Relaxed structures from a DFT study of N on O's site next to Zr on In's site in In2O3 (Ia-3); on the In site with 6 O at 2.13 to 2.23 Å

They can include metastable forms, forms that only their symmetry keeps from distorting, and reference structures, such as a clean host or a free molecule. Many lattices were held, and may come from another functional. Learned potentials proposed many of the starting structures, and made any amorphous part.

A supercell with the defect (63 In, 1 N, 95 O and 1 Zr atoms), relaxed in r2SCAN:
160
Lattice="0 -10.157 -10.157 0 -10.157 10.157 -10.157 0 10.157" pbc="T T T"
In -2.193 -10.162 -7.616
In 0.001 -7.621 -7.273
O -0.977 -11.584 -6.427
O -1.427 -8.816 -6.05
In -0.002 -15.232 -5.076
In -2.533 -12.357 -5.073
In -0.003 -10.161 -5.081
In 0 -5.082 -5.078
O -1.41 -13.886 -4.095
O -3.66 -8.812 -4.112
O -4.117 -11.582 -3.741
O -1.351 -11.123 -3.663
O -0.97 -6.5 -3.734
In -2.202 -15.237 -2.541
In -2.883 -10.155 -2.545
In -2.197 -5.078 -2.537
In -0.001 -17.776 -2.198
In -5.079 -12.696 -2.198
O -3.751 -14.27 -1.426
O -6.418 -11.125 -1.424
O -1.358 -9.169 -1.436
O -0.999 -13.846 -1.33
O -4.119 -8.73 -1.34
O -0.975 -3.65 -1.346
O -1.426 -16.591 -0.97
O -3.651 -11.498 -0.971
O -1.426 -6.411 -0.964
In -0.012 -15.246 -0.001
In -2.541 -13.044 -0.003
In -7.615 -12.354 0
In -10.153 -10.158 0
In -5.076 -10.157 -0.001
In -0.007 -10.197 -0.046
In -2.532 -7.963 -0.001
In -5.075 -5.085 0.004
In 0.001 -5.074 -0.001
In -2.532 -2.88 0.003
O -3.654 -16.581 0.972
O -1.434 -11.512 0.988
O -6.5 -8.814 0.972
O -3.651 -6.42 0.971
O -1.417 -1.34 0.968
O -0.967 -18.89 1.342
O -4.103 -13.818 1.344
O -6.042 -11.582 1.34
O -0.949 -8.761 1.328
O -4.116 -3.648 1.34
O -1.325 -14.275 1.436
O -8.81 -11.125 1.422
O -3.733 -9.185 1.423
O -6.419 -6.047 1.423
O -1.345 -4.108 1.422
In -0.021 -12.7 2.214
In -5.076 -7.622 2.201
In -2.881 -15.24 2.543
In -7.273 -10.159 2.543
In -2.193 -10.156 2.537
In -2.881 -5.077 2.542
In -5.073 -12.696 2.881
In -0.003 -7.62 2.873
In -5.081 -2.538 2.877
O -8.816 -9.186 3.647
O -3.745 -0.973 3.644
O -4.11 -16.66 3.74
O -1.341 -16.206 3.657
O -6.419 -14.269 3.663
O -9.191 -13.819 3.728
O -3.733 -11.123 3.655
O -6.048 -8.733 3.745
O -4.112 -6.502 3.737
O -1.343 -6.047 3.654
O -6.42 -4.11 3.651
O -0.968 -11.579 3.751
O -3.653 -13.894 4.112
O -6.489 -11.504 4.105
O -1.425 -8.813 4.105
O -8.732 -6.423 4.114
O -3.654 -3.737 4.111
In -2.537 -17.434 5.082
In -5.077 -15.234 5.083
In -7.621 -13.04 5.074
In -2.536 -12.352 5.078
In -5.082 -10.159 5.082
In 0 -10.153 5.08
In -7.625 -7.972 5.09
In -2.54 -7.276 5.079
In -5.079 -5.08 5.08
In -7.617 -2.882 5.071
In -5.076 0 5.078
O -6.499 -16.578 6.048
O -1.424 -13.894 6.046
O -8.737 -11.498 5.986
O -3.66 -8.816 6.047
O -6.504 -6.426 6.048
O -6.044 -13.814 6.445
O -4.099 -11.579 6.416
O -9.196 -8.731 6.417
O -0.972 -6.506 6.42
O -6.05 -3.655 6.416
O -6.422 -19.346 6.5
O -3.736 -16.202 6.506
O -8.809 -14.277 6.492
O -1.335 -11.123 6.504
O -6.43 -9.207 6.52
O -3.74 -6.05 6.502
O -8.815 -4.107 6.49
In -5.079 -17.774 7.277
In -10.137 -12.683 7.313
In -5.086 -7.623 7.276
In -7.282 -15.237 7.613
In -7.982 -10.184 7.624
In -2.872 -10.152 7.614
In -7.276 -5.076 7.616
In -5.051 -12.693 7.955
In -10.151 -7.613 7.964
O -8.816 -16.203 8.738
O -3.751 -14.266 8.738
O -6.37 -11.152 8.75
O -1.335 -9.192 8.734
O -8.817 -6.024 8.731
O -6.05 -16.642 8.813
O -4.102 -8.729 8.814
O -6.048 -6.504 8.818
O -9.185 -1.424 8.811
N -9.113 -11.626 8.856
O -8.729 -18.971 9.189
O -6.542 -13.876 9.235
O -3.629 -11.495 9.189
O -8.737 -8.78 9.197
O -6.504 -3.736 9.187
Zr -7.653 -12.347 10.135
In -7.617 -17.433 10.158
In -5.059 -10.151 10.154
In -2.535 -7.963 10.159
In -7.62 -7.271 10.16
In -5.08 -5.081 10.156
O -8.694 -13.889 11.086
O -6.499 -8.829 11.131
O -8.733 -3.734 11.125
O -9.189 -16.651 11.501
O -6.098 -11.612 11.452
O -9.192 -6.495 11.501
O -8.788 -11.18 11.634
O -3.737 -9.195 11.583
O -6.421 -6.051 11.583
In -5.078 -7.618 12.356
In -10.154 -2.538 12.355
In -7.958 -15.25 12.702
In -7.279 -10.144 12.713
In -7.963 -5.079 12.7
O -8.819 -9.182 13.816
O -9.185 -13.823 13.873
O -6.046 -8.73 13.898
O -6.497 -11.5 14.249
O -8.736 -6.422 14.267
In -7.621 -7.955 15.239
O -8.727 -11.498 16.196
O -9.188 -8.734 16.58
In -10.155 -12.695 17.429
In -7.958 -10.158 17.774
